Relaxed structures from a DFT study of these cases:
- dichlorobis(cyclopentadienyl)hafnium adsorbed on a full inhibitor layer of butanethiol (bound by BuSH → C4H9S* + ½ H2; 5.7 per nm²) on bare Ru(0001)
- the reaction HfCp2Cl2 → Hf(C5H5)2Cl* + Cl* (HfCp2Cl2 = dichlorobis(cyclopentadienyl)hafnium) at a full inhibitor layer of butanethiol (bound by BuSH → C4H9S* + ½ H2; 5.7 per nm²) on bare Ru(0001)
- the reaction HfCp2Cl2 → C10H9Cl2Hf* + H* (by C-H scission; HfCp2Cl2 = dichlorobis(cyclopentadienyl)hafnium) at a full inhibitor layer of butanethiol (bound by BuSH → C4H9S* + ½ H2; 5.7 per nm²) on bare Ru(0001)
- the reaction [C4H9S]* + HfCp2Cl2 → Cl* + [C4H9S]Hf(C5H5)2Cl (HfCp2Cl2 = dichlorobis(cyclopentadienyl)hafnium) at a full inhibitor layer of butanethiol (bound by BuSH → C4H9S* + ½ H2; 5.7 per nm²) on bare Ru(0001)
- dichlorobis(cyclopentadienyl)hafnium adsorbed on a full inhibitor layer of butanethiol (bound by BuSH → C4H9S* + ½ H2; 5.7 per nm²), less one molecule per cell, on bare Ru(0001)
- the reaction HfCp2Cl2 → C10H9Cl2Hf* + H* (by C-H scission; HfCp2Cl2 = dichlorobis(cyclopentadienyl)hafnium) at a full inhibitor layer of butanethiol (bound by BuSH → C4H9S* + ½ H2; 5.7 per nm²), less one molecule per cell, on bare Ru(0001)
- the reaction HfCp2Cl2 → Hf(C5H5)2Cl* + Cl* (HfCp2Cl2 = dichlorobis(cyclopentadienyl)hafnium) at a full inhibitor layer of butanethiol (bound by BuSH → C4H9S* + ½ H2; 5.7 per nm²), less one molecule per cell, on bare Ru(0001)
- the reaction [C4H9S]* + HfCp2Cl2 → Cl* + [C4H9S]Hf(C5H5)2Cl (HfCp2Cl2 = dichlorobis(cyclopentadienyl)hafnium) at a full inhibitor layer of butanethiol (bound by BuSH → C4H9S* + ½ H2; 5.7 per nm²), less one molecule per cell, on bare Ru(0001)

They can include metastable forms and reference structures, such as a clean host or a free molecule. Learned potentials proposed many of the starting structures, and made any amorphous part.

A slab (C28ClH63Ru100S7), relaxed in r2SCAN+rVV10 with the first 50 atoms held:
199
Lattice="13.485 0 0 -6.7425 11.6784 0 0 0 32.5" pbc="T T F"
Ru 0 1.557 6
Ru 2.697 1.557 6
Ru 5.394 1.557 6
Ru 8.091 1.557 6
Ru 10.788 1.557 6
Ru -1.349 3.893 6
Ru 1.348 3.893 6
Ru 4.045 3.893 6
Ru 6.742 3.893 6
Ru 9.439 3.893 6
Ru -2.697 6.229 6
Ru 0 6.229 6
Ru 2.697 6.229 6
Ru 5.394 6.229 6
Ru 8.091 6.229 6
Ru -4.046 8.564 6
Ru -1.349 8.564 6
Ru 1.348 8.564 6
Ru 4.045 8.564 6
Ru 6.742 8.564 6
Ru -5.394 10.9 6
Ru -2.697 10.9 6
Ru 0 10.9 6
Ru 2.697 10.9 6
Ru 5.394 10.9 6
Ru 1.348 0.779 8.126
Ru 4.045 0.779 8.126
Ru 6.742 0.779 8.126
Ru 9.439 0.779 8.126
Ru 12.136 0.779 8.126
Ru 0 3.114 8.126
Ru 2.697 3.114 8.126
Ru 5.394 3.114 8.126
Ru 8.091 3.114 8.126
Ru 10.788 3.114 8.126
Ru -1.349 5.45 8.126
Ru 1.348 5.45 8.126
Ru 4.045 5.45 8.126
Ru 6.742 5.45 8.126
Ru 9.439 5.45 8.126
Ru -2.697 7.786 8.126
Ru 0 7.786 8.126
Ru 2.697 7.786 8.126
Ru 5.394 7.786 8.126
Ru 8.091 7.786 8.126
Ru -4.046 10.121 8.126
Ru -1.349 10.121 8.126
Ru 1.348 10.121 8.126
Ru 4.045 10.121 8.126
Ru 6.742 10.121 8.126
Ru 5.392 1.552 10.235
Ru 10.786 1.559 10.232
Ru 6.738 3.904 10.247
Ru -0.008 6.215 10.239
Ru 5.402 6.239 10.235
Ru 8.092 6.23 10.244
Ru -4.039 8.564 10.236
Ru 4.051 8.56 10.237
Ru -2.704 10.9 10.231
Ru 2.698 10.909 10.249
Ru 5.405 10.9 10.239
Ru -0.003 1.552 10.257
Ru 2.69 1.552 10.255
Ru 8.095 1.551 10.268
Ru -1.344 3.903 10.271
Ru 1.344 3.901 10.254
Ru 4.054 3.895 10.252
Ru 9.452 3.891 10.251
Ru -2.679 6.224 10.261
Ru 2.689 6.233 10.254
Ru -1.35 8.555 10.258
Ru 1.354 8.553 10.258
Ru 6.74 8.564 10.257
Ru -5.389 10.896 10.253
Ru 0.001 10.903 10.251
Ru 12.139 0.748 12.316
Ru 1.324 0.777 12.323
Ru 4.043 0.764 12.302
Ru 6.748 0.781 12.33
Ru 9.419 0.76 12.334
Ru 0.015 3.091 12.323
Ru 2.706 3.118 12.289
Ru 5.394 3.118 12.314
Ru 8.071 3.133 12.301
Ru 10.812 3.133 12.318
Ru -1.338 5.445 12.31
Ru 4.044 5.443 12.298
Ru 6.773 5.442 12.302
Ru 9.445 5.439 12.325
Ru 1.356 5.453 12.344
Ru -2.686 7.752 12.347
Ru -0.01 7.77 12.335
Ru 2.703 7.788 12.33
Ru 5.424 7.784 12.34
Ru 8.069 7.796 12.318
Ru -4.038 10.143 12.324
Ru -1.323 10.096 12.306
Ru 1.348 10.148 12.315
Ru 4.059 10.094 12.286
Ru 6.744 10.148 12.28
S 5.316 1.564 14.04
S 10.776 1.59 14.018
S -4.099 8.597 14.029
S 8.121 4.693 14.127
S 2.75 4.826 14.105
S 4.072 8.627 14.08
S -0.041 9.304 14.069
Cl 0.846 1.927 14.443
H 7.097 6.532 15.262
H 4.925 10.404 15.42
H -1.167 3.568 15.488
H 10.669 4.154 15.453
H 6.221 5.022 15.549
C 7.212 5.482 15.543
H -4.373 11.063 15.505
C 4.165 9.647 15.631
H -5.963 10.355 15.583
H 3.644 1.714 15.715
H 2.23 6.525 15.696
H 3.192 10.144 15.692
C 4.689 1.391 15.764
C 10.841 2.051 15.814
C 2.833 5.616 15.77
H -1.123 8.136 15.828
C -4.362 8.945 15.832
C -0.651 9.122 15.803
H 3.877 5.901 15.924
H -1.418 9.888 15.934
H 4.711 0.317 15.968
C 11.345 3.472 15.982
C -4.968 10.318 16.045
H 9.82 1.924 16.185
H 8.485 8.141 16.205
H 11.495 1.316 16.291
H -3.38 8.857 16.303
H 6.562 1.975 16.645
H 5.35 3.247 16.609
H 1.326 4.319 16.583
H 1.26 8.55 16.595
H 8.985 5.664 16.731
H 5.425 8.293 16.714
C 5.492 2.173 16.782
C 2.33 4.672 16.844
C 0.454 9.257 16.828
H 0.891 10.26 16.763
H 2.964 3.778 16.871
C 7.956 5.304 16.85
C 4.489 8.842 16.87
H 3.712 8.089 17.046
H 8.027 4.238 17.095
H -0.589 5.478 17.07
H -2.262 6.016 17.114
H 0.148 0.513 17.265
H 1.773 1.161 17.292
C -2.015 3.885 17.445
C -5.056 10.683 17.525
C -1.546 5.33 17.578
C 1.125 0.405 17.742
H 7.216 7.12 17.726
H 5.374 10.509 17.903
H -1.311 3.216 17.954
H 10.505 3.763 17.951
C 7.287 6.059 17.994
H -5.676 9.944 18.049
H -4.056 10.612 17.974
H 6.252 5.713 18.109
C 4.614 9.744 18.096
C 5.072 1.815 18.205
C 2.313 5.332 18.219
H 1.662 6.214 18.184
C -0.063 9.001 18.241
H 3.67 10.281 18.241
H 3.983 1.904 18.293
H -0.465 7.983 18.293
H 5.304 0.759 18.388
H -0.906 9.672 18.445
H 3.318 5.703 18.457
H -1.426 5.623 18.624
H 1.016 0.634 18.805
H 5.474 3.735 19.123
H 0.833 4.011 19.088
H 1.866 8.529 19.107
H 6.835 2.615 19.182
H 9.065 6.286 19.206
C 5.746 2.685 19.256
C 1.837 4.383 19.31
C 8.042 5.915 19.307
H 5.94 8.477 19.252
C 1.015 9.188 19.299
H 1.39 10.214 19.301
H 2.498 3.517 19.39
C 4.972 8.971 19.358
H 8.1 4.868 19.614
H 4.23 8.195 19.568
H 7.561 6.473 20.113
H 5.024 9.627 20.229
H 5.459 2.392 20.267
H 1.807 4.872 20.286
H 0.641 8.966 20.3

A molecule (C14ClH19HfS), relaxed in r2SCAN+rVV10:
36
C14ClH19HfS
C -0.355 3.988 -0.312
C -0.349 3.53 -1.764
C -1.426 2.496 -2.085
C -1.409 1.257 -1.197
S 0.185 0.363 -1.343
H 0.359 4.798 -0.154
H -1.343 4.355 -0.016
H -0.082 3.177 0.365
H 0.631 3.111 -2.008
H -0.493 4.389 -2.426
H -2.415 2.96 -1.972
H -1.339 2.189 -3.131
H -2.222 0.587 -1.483
H -1.553 1.537 -0.152
Hf 0.425 -1.009 0.678
C -1.411 -1.905 2.154
C -2.053 -1.195 1.109
C -1.808 -1.882 -0.098
C -0.99 -2.997 0.19
C -0.759 -3.018 1.591
H -1.391 -1.613 3.192
H -2.61 -0.279 1.222
H -2.153 -1.598 -1.078
H -0.633 -3.718 -0.529
H -0.178 -3.753 2.128
C 2.848 -0.881 1.336
C 2.403 -2.209 1.545
C 2.128 -2.78 0.276
C 2.363 -1.795 -0.705
C 2.812 -0.619 -0.045
H 3.11 -0.175 2.108
H 2.316 -2.706 2.499
H 1.789 -3.787 0.096
H 2.224 -1.906 -1.769
H 3.053 0.317 -0.521
Cl 0.324 0.773 2.297
